Relaxed point defects in BaV8O21 (P-1)

Each is one defect in a periodic cell, named by the atoms that it adds and removes. Nearby atoms may have rearranged, and its site needn't be the most stable one. Unless it was free, the lattice is the bulk crystal's, which may come from another functional.

Sb in place of one V atom (Ba4O84SbV31, charge +3, atomic moments summing to 0.8 μB), loosely relaxed in r2SCAN:
120
Lattice="5.3389 -7.5495 -0.0424 8.8772 7.5301 0.0561 0.0222 0.1546 14.8624" pbc="T T T"
O 0.03 -0.023 0.007
O 3.573 -0.146 0.072
O 3.579 -2.989 0.522
O 7.137 -2.899 0.478
O 10.649 -2.848 0.483
O 7.12 -5.753 0.639
O 8.876 4.583 0.577
O 5.331 1.81 0.674
O 8.866 1.766 0.786
O 12.465 1.756 0.765
V 8.885 -2.54 0.942
V 3.558 1.293 0.897
V 5.361 -6.204 1.08
V 5.34 -2.879 1.058
V 7.086 1.399 1.145
V 7.092 4.702 1.112
V 10.663 4.697 1.141
V 10.664 1.371 1.178
O 8.852 -1.358 1.998
O 5.454 -4.341 2.099
O 8.952 -4.015 2.09
O 5.326 -1.689 2.138
O 6.996 3.235 2.149
O 1.808 -1.661 2.154
O 10.685 3.2 2.158
O 7.118 5.878 2.204
O 3.577 0.916 2.544
O 5.356 -6.864 2.567
O 10.734 0.687 2.646
O 7.023 0.769 2.652
V 3.589 2.666 3.558
O 3.702 -5.137 3.829
O 8.924 2.577 3.911
O 7.239 -5.41 3.956
V 5.544 -4.803 3.988
V 7.262 2.801 4.032
V 10.88 2.867 4.046
O 5.146 2.189 4.05
O 5.631 -3.313 4.598
Ba 5.329 -0.53 4.565
Ba 12.527 -0.444 4.621
O 7.064 4.276 4.683
O 10.911 4.31 4.724
O 8.81 -3.565 4.799
O 5.328 -5.819 5.621
O 7.062 1.723 5.605
O 10.714 1.725 5.563
O 3.54 1.198 6.348
Sb 8.897 -4.325 6.54
O 3.685 -1.469 6.584
O 6.805 -1.234 6.726
O 10.972 -1.217 6.725
O 8.865 6.225 6.685
O 8.886 3.257 6.93
O 5.396 3.344 7.048
V 5.291 -4.982 7.146
O 3.559 -4.39 7.054
O 7.065 -4.243 7.055
V 7.171 2.616 7.101
V 10.632 2.58 7.086
O 8.893 -2.751 7.717
O 3.559 1.244 7.719
V 3.555 -2.517 7.799
V 8.921 5.091 7.827
V 6.98 -2.348 7.873
V 10.826 -2.33 7.875
O 10.659 4.428 7.863
O 5.312 -3.153 8.006
O 7.163 4.448 8.006
O 10.505 1.453 8.223
O 5.383 -6.122 8.278
O 7.19 1.504 8.259
O 3.514 -1.59 9.277
O 8.969 5.937 9.349
O 7.081 -1.502 9.361
O 10.71 -1.472 9.356
O 3.332 -4.2 10.093
O 7.155 -4.154 10.132
O 5.079 3.465 10.119
O 8.848 3.336 10.217
Ba 1.755 0.528 10.269
Ba 8.881 0.592 10.288
V 3.404 -2.766 10.794
V 6.986 -2.717 10.87
V 10.51 -2.688 10.859
V 8.754 4.805 10.89
O 5.299 -2.454 10.996
O 1.762 -2.252 11.047
O 8.854 -2.16 11.03
O 7.087 5.142 11.049
O 7.051 -0.507 12.232
O 10.721 -0.494 12.236
O 3.544 -0.556 12.264
O 8.931 6.985 12.313
O 7.094 -5.719 12.645
O 3.565 -3.115 12.749
O 5.411 1.836 12.685
O 7.172 -3.067 12.76
O 12.492 1.75 12.774
O 8.878 1.795 12.768
O 8.926 4.443 12.82
O 5.316 4.494 12.798
V 3.574 -1.405 13.632
V 7.087 -1.165 13.708
V 10.735 -1.167 13.706
V 3.586 -4.619 13.797
V 7.128 -4.553 13.751
V 5.378 2.99 13.774
V 8.912 2.985 13.844
V 8.911 6.295 13.778
O 5.344 -1.663 14.12
O 8.906 -1.524 14.07
O 1.821 -1.65 14.154
O 7.146 5.912 14.171
O 5.371 -4.44 14.347
O 3.575 2.982 14.385
O 10.686 3.047 14.413
O 7.134 3.117 14.416
O 7.081 0.172 14.864
O 10.712 0.178 14.863

Ru in place of one V atom (Ba4O84RuV31, charge -1, atomic moments summing to 1.8 μB), loosely relaxed in r2SCAN:
120
Lattice="5.3389 -7.5495 -0.0424 8.8772 7.5301 0.0561 0.0222 0.1546 14.8624" pbc="T T T"
O 7.166 -0.031 0.01
O 10.664 -0.021 0.013
O 7.109 -2.97 0.485
O 10.666 -2.973 0.515
O 3.554 -2.903 0.486
O 8.87 4.596 0.528
O 7.018 -5.796 0.696
O 5.427 1.74 0.736
O 8.905 1.772 0.733
O 12.415 1.778 0.724
V 5.324 -2.826 1.041
V 5.3 -6.185 1.108
V 8.884 -2.793 1.058
V 10.66 1.37 1.143
Ru 3.552 1.491 1.132
V 7.101 4.7 1.101
V 10.648 4.742 1.106
V 7.141 1.351 1.169
O 5.308 -4.287 2.076
O 8.884 -4.289 2.092
O 1.755 -1.618 2.125
O 5.359 -1.648 2.136
O 8.88 -1.633 2.143
O 7.132 3.239 2.132
O 10.659 3.253 2.125
O 7.099 5.882 2.196
O 5.296 -6.857 2.591
O 10.701 0.696 2.623
O 3.599 0.674 2.71
O 7.119 0.678 2.651
O 7.152 -5.011 3.852
O 5.39 2.414 3.854
O 12.487 2.405 3.86
O 8.937 2.542 3.915
V 5.488 -4.64 3.978
V 3.714 2.872 4.04
V 7.268 2.899 4.04
V 10.828 2.917 4.018
O 5.412 -3.156 4.628
Ba 5.327 -0.368 4.587
Ba 12.439 -0.37 4.611
O 9.087 -3.22 4.661
O 7.178 4.384 4.686
O 10.871 4.367 4.696
O 5.295 -5.762 5.549
O 3.601 1.749 5.608
O 7.072 1.774 5.603
O 10.71 1.765 5.596
O 3.699 -1.354 6.617
O 10.8 -1.368 6.619
O 7.035 -1.318 6.601
O 8.795 6.228 6.652
O 7.115 -4.288 6.921
O 8.883 3.258 6.967
V 5.355 -4.941 7.084
O 3.576 -4.341 7.056
V 3.544 2.625 7.111
V 7.128 2.598 7.136
V 10.653 2.621 7.103
O 5.344 3.191 7.107
V 7.115 -2.46 7.738
O 8.895 -3.059 7.778
V 3.589 -2.474 7.776
V 10.696 -2.489 7.778
O 10.663 4.49 7.823
V 8.883 5.083 7.787
O 5.36 -3.113 7.907
O 7.126 4.425 7.955
O 5.439 -6.09 8.215
O 3.437 1.508 8.273
O 7.218 1.452 8.271
O 10.544 1.495 8.258
O 3.535 -1.607 9.279
O 7.175 -1.627 9.271
O 10.64 -1.629 9.285
O 8.931 5.91 9.322
O 3.375 -4.199 10.175
O 7.059 -4.234 10.182
O 5.134 3.319 10.215
O 8.825 3.302 10.235
Ba 1.789 0.509 10.275
Ba 8.908 0.5 10.273
V 6.978 -2.749 10.832
V 10.518 -2.784 10.856
V 3.408 -2.75 10.857
V 8.738 4.785 10.885
O 5.317 -2.39 10.973
O 1.739 -2.262 11.009
O 8.861 -2.271 11.023
O 7.068 5.14 11.018
O 3.521 -0.544 12.236
O 7.162 -0.569 12.259
O 10.645 -0.572 12.27
O 8.901 6.975 12.3
O 7.069 -5.758 12.665
O 3.576 -3.101 12.736
O 7.152 -3.128 12.741
O 5.42 1.758 12.722
O 8.913 1.782 12.713
O 12.455 1.772 12.726
O 5.339 4.407 12.791
O 8.899 4.424 12.784
V 3.571 -4.58 13.739
V 3.576 -1.193 13.74
V 7.1 -4.576 13.756
V 7.131 -1.226 13.751
V 10.691 -1.239 13.753
V 5.394 2.933 13.794
V 8.921 2.966 13.804
V 8.898 6.315 13.791
O 1.777 -1.618 14.135
O 5.376 -1.633 14.127
O 8.924 -1.673 14.155
O 7.107 5.873 14.181
O 5.346 -4.449 14.325
O 3.57 2.99 14.363
O 7.152 3.076 14.38
O 10.676 3.075 14.369
O 3.579 0.128 14.839
O 14.176 0.122 14.872

Ru in place of one V atom (Ba4O84RuV31, charge +1, atomic moments summing to 1.8 μB), loosely relaxed in r2SCAN:
120
Lattice="5.3389 -7.5495 -0.0424 8.8772 7.5301 0.0561 0.0222 0.1546 14.8624" pbc="T T T"
O 7.151 -0.023 0.031
O 10.664 -0.02 0.031
O 14.176 -0.033 0.02
O 7.102 -2.959 0.482
O 10.664 -2.971 0.512
O 3.562 -2.912 0.483
O 8.881 4.616 0.533
O 7.024 -5.788 0.701
O 5.418 1.748 0.734
O 8.899 1.779 0.748
O 12.421 1.779 0.737
V 5.277 -6.205 1.12
V 5.321 -2.843 1.071
V 8.883 -2.807 1.064
Ru 3.544 1.428 1.054
V 7.105 4.691 1.111
V 10.655 4.73 1.126
V 7.158 1.354 1.19
V 10.654 1.361 1.157
O 5.32 -4.31 2.075
O 8.877 -4.331 2.054
O 1.798 -1.609 2.125
O 7.127 3.223 2.123
O 10.662 3.249 2.127
O 5.333 -1.657 2.158
O 8.88 -1.66 2.159
O 7.094 5.871 2.202
O 5.279 -6.89 2.585
O 3.663 0.731 2.628
O 10.692 0.691 2.63
O 7.136 0.671 2.657
O 7.164 -5.032 3.824
O 5.367 2.412 3.821
O 12.498 2.415 3.848
O 8.933 2.568 3.907
V 5.498 -4.654 4.007
V 10.838 2.921 4.04
V 3.706 2.896 4.06
V 7.264 2.896 4.058
O 5.441 -3.168 4.647
O 9.089 -3.193 4.667
Ba 5.386 -0.376 4.672
Ba 12.419 -0.384 4.662
O 7.156 4.38 4.699
O 10.884 4.368 4.717
O 5.304 -5.77 5.543
O 3.603 1.764 5.595
O 7.059 1.774 5.591
O 10.707 1.765 5.583
O 3.689 -1.352 6.598
O 10.775 -1.373 6.633
O 7.066 -1.324 6.608
O 8.799 6.226 6.657
O 7.116 -4.296 6.927
O 3.576 -4.335 7.027
O 8.878 3.255 6.961
V 5.351 -4.938 7.082
V 3.545 2.621 7.117
V 7.123 2.602 7.135
V 10.651 2.624 7.096
O 5.342 3.192 7.104
V 3.586 -2.479 7.747
V 7.12 -2.469 7.741
O 8.893 -3.075 7.804
V 10.692 -2.497 7.786
O 10.662 4.487 7.818
V 8.882 5.077 7.783
O 5.358 -3.111 7.894
O 7.124 4.424 7.957
O 5.415 -6.084 8.213
O 10.554 1.499 8.248
O 3.445 1.492 8.262
O 7.207 1.452 8.261
O 3.535 -1.617 9.264
O 7.168 -1.631 9.278
O 10.638 -1.635 9.3
O 8.932 5.906 9.326
O 3.363 -4.22 10.131
O 7.055 -4.234 10.17
Ba 1.763 0.52 10.213
Ba 8.908 0.508 10.233
O 5.12 3.319 10.209
O 8.822 3.302 10.222
V 3.408 -2.766 10.792
V 10.507 -2.783 10.842
V 6.973 -2.748 10.809
V 8.733 4.787 10.861
O 5.305 -2.402 10.983
O 1.752 -2.268 11.014
O 8.85 -2.274 11.043
O 7.066 5.125 11.041
O 3.542 -0.534 12.243
O 10.646 -0.557 12.287
O 7.159 -0.547 12.282
O 8.901 6.988 12.311
O 7.082 -5.741 12.676
O 3.573 -3.077 12.735
O 5.413 1.773 12.743
O 8.92 1.798 12.715
O 12.446 1.786 12.735
O 7.147 -3.107 12.75
O 5.321 4.425 12.807
O 8.918 4.448 12.791
V 3.579 -1.304 13.66
V 3.563 -4.573 13.75
V 7.078 -4.548 13.754
V 7.137 -1.213 13.76
V 10.689 -1.237 13.754
V 5.419 2.959 13.801
V 8.927 2.987 13.797
V 8.892 6.311 13.784
O 1.808 -1.603 14.126
O 5.349 -1.608 14.133
O 8.917 -1.661 14.158
O 7.115 5.884 14.175
O 5.341 -4.439 14.322
O 3.57 2.971 14.424
O 7.161 3.09 14.38
O 10.68 3.084 14.38
O 3.552 0.171 14.827

Ru in place of one V atom (Ba4O84RuV31, charge +3), loosely relaxed in r2SCAN:
120
Lattice="5.3389 -7.5495 -0.0424 8.8772 7.5301 0.0561 0.0222 0.1546 14.8624" pbc="T T T"
O 0.051 0.015 0.036
O 10.656 0.005 0.043
O 3.568 0.006 0.057
O 7.036 0.04 0.056
O 3.567 -2.958 0.496
O 7.103 -2.953 0.486
O 10.65 -2.934 0.494
O 8.884 4.613 0.551
O 7.11 -5.753 0.678
O 12.426 1.746 0.748
O 5.323 1.819 0.738
O 8.897 1.772 0.761
Ru 3.551 1.436 1.031
V 5.266 -6.206 1.135
V 5.323 -2.853 1.086
V 8.877 -2.775 1.073
V 7.101 4.703 1.11
V 10.662 4.721 1.14
V 7.197 1.38 1.201
V 10.656 1.376 1.207
O 8.882 -4.317 2.035
O 5.364 -4.348 2.053
O 1.83 -1.628 2.148
O 7.083 3.212 2.101
O 10.665 3.218 2.121
O 5.304 -1.668 2.175
O 8.869 -1.64 2.178
O 7.092 5.866 2.213
O 5.268 -6.899 2.591
O 3.557 0.811 2.603
O 7.179 0.685 2.66
O 10.691 0.67 2.655
O 3.636 -5.088 3.773
O 7.183 -5.107 3.769
O 5.329 2.329 3.754
O 8.921 2.594 3.885
V 5.487 -4.711 4.022
V 3.673 2.855 4.078
V 7.243 2.86 4.052
V 10.826 2.913 4.061
O 5.479 -3.228 4.656
O 9.078 -3.232 4.672
Ba 5.425 -0.421 4.727
Ba 12.411 -0.419 4.706
O 7.086 4.339 4.688
O 10.862 4.357 4.736
O 5.32 -5.809 5.531
O 3.612 1.736 5.596
O 7.042 1.754 5.567
O 10.705 1.752 5.555
O 3.668 -1.385 6.551
O 7.107 -1.358 6.582
O 10.742 -1.393 6.611
O 8.818 6.204 6.64
O 7.123 -4.326 6.928
O 8.876 3.235 6.947
O 3.579 -4.357 6.992
V 5.354 -4.953 7.077
V 3.554 2.603 7.125
V 7.117 2.596 7.117
V 10.65 2.609 7.085
O 5.341 3.188 7.081
V 3.583 -2.502 7.707
V 7.128 -2.491 7.727
O 8.894 -3.099 7.823
V 10.689 -2.505 7.773
O 10.663 4.458 7.812
V 8.885 5.061 7.77
O 5.358 -3.123 7.864
O 7.122 4.419 7.939
O 5.403 -6.09 8.213
O 7.186 1.448 8.241
O 10.564 1.48 8.227
O 3.481 1.473 8.268
O 3.535 -1.626 9.224
O 7.153 -1.621 9.253
O 10.642 -1.607 9.277
O 8.94 5.905 9.312
O 3.364 -4.228 10.065
O 7.071 -4.21 10.139
Ba 1.783 0.525 10.178
Ba 8.896 0.536 10.19
O 8.82 3.318 10.208
O 5.12 3.372 10.193
V 3.419 -2.772 10.717
V 6.976 -2.724 10.766
V 10.51 -2.722 10.803
V 8.742 4.806 10.836
O 5.296 -2.403 10.974
O 1.771 -2.269 11.012
O 8.839 -2.233 11.04
O 7.077 5.15 11.052
O 3.548 -0.518 12.298
O 7.127 -0.483 12.3
O 10.635 -0.487 12.293
O 8.925 7.022 12.334
O 7.09 -5.693 12.642
O 3.574 -3.109 12.713
O 7.129 -3.048 12.742
O 12.446 1.745 12.74
O 8.894 1.835 12.713
O 5.405 1.851 12.722
O 5.31 4.508 12.8
O 8.934 4.485 12.805
V 3.584 -1.467 13.595
V 7.07 -4.497 13.714
V 3.559 -4.624 13.76
V 7.123 -1.176 13.753
V 10.679 -1.173 13.751
V 5.416 3.047 13.768
V 8.921 3.016 13.795
V 8.894 6.31 13.779
O 1.838 -1.583 14.167
O 5.333 -1.603 14.163
O 8.878 -1.578 14.169
O 7.134 5.95 14.186
O 5.342 -4.457 14.316
O 3.562 2.977 14.39
O 7.147 3.115 14.387
O 10.686 3.077 14.376

Ru in place of one V atom (Ba4O84RuV31, atomic moments summing to 2.8 μB), loosely relaxed in r2SCAN:
120
Lattice="5.3389 -7.5495 -0.0424 8.8772 7.5301 0.0561 0.0222 0.1546 14.8624" pbc="T T T"
O 7.153 -0.026 0.018
O 10.663 -0.018 0.017
O 14.165 -0.031 0.016
O 7.115 -2.968 0.479
O 10.663 -2.969 0.508
O 3.56 -2.907 0.488
O 8.872 4.601 0.528
O 7.03 -5.784 0.707
O 5.414 1.758 0.746
O 8.899 1.777 0.748
O 12.419 1.782 0.739
V 5.29 -6.199 1.11
V 5.326 -2.846 1.051
V 8.885 -2.799 1.052
V 10.66 1.368 1.148
Ru 3.552 1.494 1.123
V 7.103 4.686 1.105
V 10.651 4.73 1.114
V 7.152 1.343 1.173
O 5.319 -4.306 2.074
O 8.886 -4.309 2.08
O 5.361 -1.663 2.14
O 1.761 -1.623 2.124
O 8.881 -1.644 2.141
O 7.127 3.224 2.128
O 10.66 3.246 2.125
O 7.096 5.868 2.197
O 5.284 -6.874 2.583
O 7.132 0.668 2.647
O 10.701 0.692 2.621
O 3.599 0.669 2.696
O 7.157 -5.028 3.841
O 5.39 2.411 3.842
O 12.493 2.409 3.851
O 8.939 2.549 3.908
V 5.497 -4.648 3.995
V 10.836 2.92 4.031
V 3.719 2.861 4.055
V 7.273 2.899 4.054
O 5.431 -3.161 4.636
Ba 5.335 -0.38 4.615
Ba 12.433 -0.376 4.641
O 9.085 -3.227 4.665
O 7.18 4.385 4.692
O 10.882 4.371 4.703
O 5.295 -5.764 5.549
O 3.604 1.745 5.608
O 7.069 1.776 5.598
O 10.71 1.769 5.591
O 3.693 -1.353 6.618
O 10.786 -1.371 6.62
O 7.043 -1.322 6.598
O 8.801 6.23 6.653
O 7.115 -4.293 6.923
O 8.881 3.259 6.965
V 5.352 -4.938 7.087
O 3.576 -4.337 7.05
V 3.544 2.624 7.114
V 7.125 2.602 7.136
V 10.652 2.624 7.103
O 5.343 3.193 7.103
V 7.116 -2.463 7.736
O 8.894 -3.064 7.787
V 3.587 -2.474 7.773
V 10.693 -2.491 7.778
O 10.662 4.489 7.826
V 8.883 5.083 7.785
O 5.359 -3.111 7.904
O 7.124 4.427 7.953
O 5.429 -6.087 8.217
O 3.443 1.507 8.273
O 7.211 1.454 8.266
O 10.547 1.498 8.255
O 3.532 -1.608 9.282
O 7.173 -1.624 9.269
O 10.638 -1.628 9.287
O 8.931 5.911 9.322
O 3.368 -4.198 10.167
O 7.053 -4.231 10.168
Ba 1.785 0.517 10.245
Ba 8.904 0.508 10.247
O 5.126 3.324 10.204
O 8.818 3.303 10.225
V 10.512 -2.779 10.843
V 3.403 -2.749 10.844
V 6.972 -2.746 10.812
V 8.733 4.788 10.869
O 5.312 -2.39 10.977
O 1.737 -2.261 11.017
O 8.856 -2.267 11.03
O 7.066 5.141 11.025
O 3.527 -0.545 12.245
O 7.153 -0.559 12.268
O 10.648 -0.561 12.278
O 8.901 6.978 12.31
O 7.065 -5.752 12.663
O 3.574 -3.088 12.742
O 7.149 -3.117 12.736
O 5.425 1.768 12.721
O 8.91 1.789 12.717
O 12.455 1.781 12.735
O 5.34 4.422 12.793
O 8.899 4.434 12.786
V 3.572 -4.566 13.741
V 7.098 -4.562 13.746
V 3.578 -1.204 13.736
V 7.127 -1.227 13.748
V 10.692 -1.236 13.75
V 5.396 2.947 13.786
V 8.919 2.978 13.802
V 8.9 6.307 13.788
O 8.919 -1.664 14.148
O 1.784 -1.622 14.129
O 5.374 -1.64 14.122
O 7.112 5.878 14.178
O 5.348 -4.449 14.329
O 3.569 2.992 14.355
O 7.152 3.078 14.385
O 10.674 3.072 14.378
O 3.583 0.131 14.845

Ru in place of one V atom (Ba4O84RuV31, charge +2, atomic moments summing to 0.9 μB), loosely relaxed in r2SCAN:
120
Lattice="5.3389 -7.5495 -0.0424 8.8772 7.5301 0.0561 0.0222 0.1546 14.8624" pbc="T T T"
O 3.556 -0.002 0.017
O 7.1 0.006 0.031
O 14.206 -0.02 0.023
O 10.665 -0.011 0.051
O 10.655 -2.96 0.506
O 3.566 -2.931 0.495
O 7.103 -2.948 0.486
O 8.874 4.606 0.544
O 7.084 -5.779 0.65
O 5.344 1.771 0.711
O 12.432 1.771 0.75
O 8.889 1.772 0.767
V 5.273 -6.19 1.106
V 5.325 -2.839 1.081
V 8.879 -2.8 1.074
Ru 3.543 1.422 1.088
V 7.096 4.694 1.113
V 10.653 4.719 1.134
V 7.171 1.37 1.181
V 10.656 1.354 1.177
O 5.359 -4.322 2.064
O 8.876 -4.329 2.061
O 1.806 -1.617 2.13
O 7.088 3.208 2.113
O 10.662 3.234 2.127
O 8.878 -1.659 2.175
O 5.313 -1.65 2.168
O 7.091 5.864 2.211
O 5.285 -6.877 2.568
O 7.145 0.675 2.641
O 10.7 0.681 2.646
O 3.55 0.757 2.624
O 7.183 -5.081 3.81
O 5.338 2.342 3.795
O 12.514 2.432 3.837
O 8.925 2.576 3.894
V 5.502 -4.687 4.014
V 10.839 2.916 4.047
V 3.696 2.877 4.091
V 7.252 2.868 4.052
O 5.473 -3.201 4.652
O 9.105 -3.21 4.688
Ba 5.432 -0.405 4.724
Ba 12.422 -0.403 4.681
O 7.117 4.35 4.69
O 10.876 4.363 4.722
O 5.312 -5.788 5.541
O 3.608 1.748 5.614
O 7.054 1.761 5.584
O 10.712 1.761 5.567
O 3.687 -1.361 6.586
O 10.765 -1.386 6.623
O 7.097 -1.345 6.603
O 8.811 6.219 6.651
O 7.123 -4.311 6.938
O 3.581 -4.34 7.012
O 8.881 3.249 6.952
V 5.354 -4.943 7.082
V 3.553 2.612 7.137
V 7.125 2.599 7.128
V 10.654 2.621 7.088
O 5.345 3.188 7.102
V 3.588 -2.487 7.736
V 7.129 -2.482 7.745
O 8.897 -3.087 7.824
V 10.696 -2.502 7.783
O 10.666 4.476 7.816
V 8.887 5.071 7.778
O 5.361 -3.115 7.885
O 7.128 4.422 7.951
O 5.407 -6.086 8.215
O 10.562 1.496 8.236
O 3.466 1.481 8.281
O 7.207 1.451 8.254
O 3.536 -1.622 9.253
O 7.161 -1.62 9.271
O 10.646 -1.619 9.289
O 8.939 5.907 9.321
O 3.364 -4.222 10.117
O 7.059 -4.214 10.155
Ba 1.767 0.524 10.196
Ba 8.91 0.525 10.217
O 5.122 3.345 10.195
O 8.824 3.313 10.218
V 3.413 -2.766 10.77
V 10.511 -2.754 10.821
V 6.973 -2.729 10.794
V 8.738 4.8 10.852
O 5.301 -2.395 10.988
O 1.761 -2.263 11.021
O 8.85 -2.252 11.038
O 7.071 5.137 11.047
O 3.541 -0.514 12.281
O 7.147 -0.523 12.288
O 10.647 -0.529 12.298
O 8.908 6.997 12.321
O 7.094 -5.717 12.646
O 3.573 -3.077 12.736
O 7.15 -3.08 12.747
O 5.391 1.809 12.719
O 8.913 1.811 12.719
O 12.443 1.787 12.736
O 5.312 4.458 12.803
O 8.917 4.457 12.799
V 7.082 -4.53 13.729
V 3.578 -1.352 13.656
V 3.56 -4.576 13.755
V 7.13 -1.198 13.756
V 10.685 -1.226 13.753
V 5.406 2.991 13.781
V 8.921 2.999 13.799
V 8.891 6.313 13.787
O 1.812 -1.603 14.144
O 5.347 -1.614 14.142
O 8.906 -1.623 14.17
O 7.115 5.905 14.185
O 5.349 -4.453 14.321
O 3.564 2.969 14.423
O 7.143 3.082 14.386
O 10.678 3.075 14.389

Ru in place of one V atom (Ba4O84RuV31, charge -2, atomic moments summing to 2.8 μB), loosely relaxed in r2SCAN:
120
Lattice="5.3389 -7.5495 -0.0424 8.8772 7.5301 0.0561 0.0222 0.1546 14.8624" pbc="T T T"
O 7.12 -0.059 0.04
O 3.576 -0.022 0.015
O 10.644 -0.037 0.032
O 14.18 -0.025 0.029
O 7.102 -3.028 0.45
O 3.541 -2.896 0.537
O 10.674 -2.919 0.533
O 8.866 4.608 0.547
O 7.108 -5.835 0.722
O 5.359 1.743 0.737
O 8.877 1.761 0.748
O 12.405 1.746 0.751
V 5.303 -2.84 1.039
V 5.294 -6.197 1.105
V 8.896 -2.841 1.051
V 3.589 1.33 1.14
V 7.121 1.315 1.135
V 10.641 1.331 1.147
V 7.101 4.709 1.121
V 10.63 4.738 1.135
O 5.324 -4.302 2.075
O 8.892 -4.321 2.075
O 5.393 -1.666 2.139
O 8.821 -1.668 2.124
O 7.107 3.249 2.143
O 10.641 3.25 2.144
O 1.73 -1.626 2.162
O 7.118 5.886 2.223
O 5.294 -6.859 2.594
O 3.62 0.664 2.627
O 7.105 0.687 2.643
O 10.684 0.676 2.641
O 7.155 -5.027 3.847
O 5.375 2.406 3.855
O 12.486 2.403 3.861
O 8.925 2.529 3.922
V 5.491 -4.654 3.98
V 3.71 2.901 4.01
V 7.258 2.888 4.033
V 10.821 2.902 4.019
O 5.419 -3.164 4.619
O 9.083 -3.191 4.633
Ba 5.354 -0.368 4.599
Ba 12.428 -0.372 4.614
O 10.86 4.349 4.707
O 7.168 4.371 4.685
O 5.297 -5.764 5.554
O 10.708 1.75 5.596
O 3.591 1.769 5.595
O 7.057 1.764 5.603
O 3.692 -1.353 6.581
O 10.789 -1.367 6.603
O 7.028 -1.301 6.604
O 8.788 6.227 6.623
O 7.108 -4.28 6.921
O 3.572 -4.346 7.048
O 8.876 3.244 6.958
V 5.353 -4.934 7.09
V 3.535 2.632 7.103
V 7.119 2.597 7.134
V 10.648 2.618 7.1
O 5.337 3.192 7.103
V 7.107 -2.443 7.748
O 8.891 -3.052 7.781
V 3.578 -2.465 7.753
V 10.69 -2.481 7.774
O 10.657 4.484 7.8
V 8.877 5.086 7.767
O 5.349 -3.107 7.9
O 7.123 4.423 7.942
O 5.44 -6.078 8.226
O 3.426 1.509 8.26
O 7.21 1.456 8.275
O 10.543 1.497 8.261
O 3.501 -1.593 9.238
O 7.159 -1.612 9.262
O 10.656 -1.604 9.262
O 8.931 5.918 9.282
O 3.413 -4.194 10.167
O 7.095 -4.244 10.205
O 5.206 3.348 10.213
O 8.881 3.307 10.243
Ba 1.784 0.535 10.32
Ba 8.91 0.505 10.278
V 3.475 -2.745 10.847
V 7.018 -2.764 10.864
V 10.578 -2.757 10.863
O 5.29 -2.38 10.926
V 8.807 4.797 10.885
O 8.885 -2.265 10.983
O 1.749 -2.228 10.992
O 7.116 5.169 11.001
O 7.155 -0.509 12.243
O 10.643 -0.551 12.263
O 3.544 -0.53 12.256
O 8.906 6.99 12.313
O 7.107 -5.786 12.666
O 3.529 -3.092 12.745
O 7.118 -3.036 12.691
O 5.399 1.768 12.693
O 8.897 1.789 12.72
O 12.429 1.765 12.705
O 5.375 4.442 12.788
O 8.9 4.432 12.805
V 3.536 -4.609 13.744
V 7.132 -1.254 13.687
V 10.686 -1.258 13.728
V 3.574 -1.245 13.714
V 5.391 2.922 13.79
V 8.905 2.965 13.824
V 8.894 6.305 13.788
Ru 7.13 -4.546 13.92
O 8.906 -1.651 14.141
O 5.355 -1.634 14.131
O 1.793 -1.604 14.16
O 7.118 5.911 14.197
O 5.247 -4.422 14.346
O 3.676 3.087 14.369
O 7.149 3.082 14.409
O 10.652 3.071 14.404
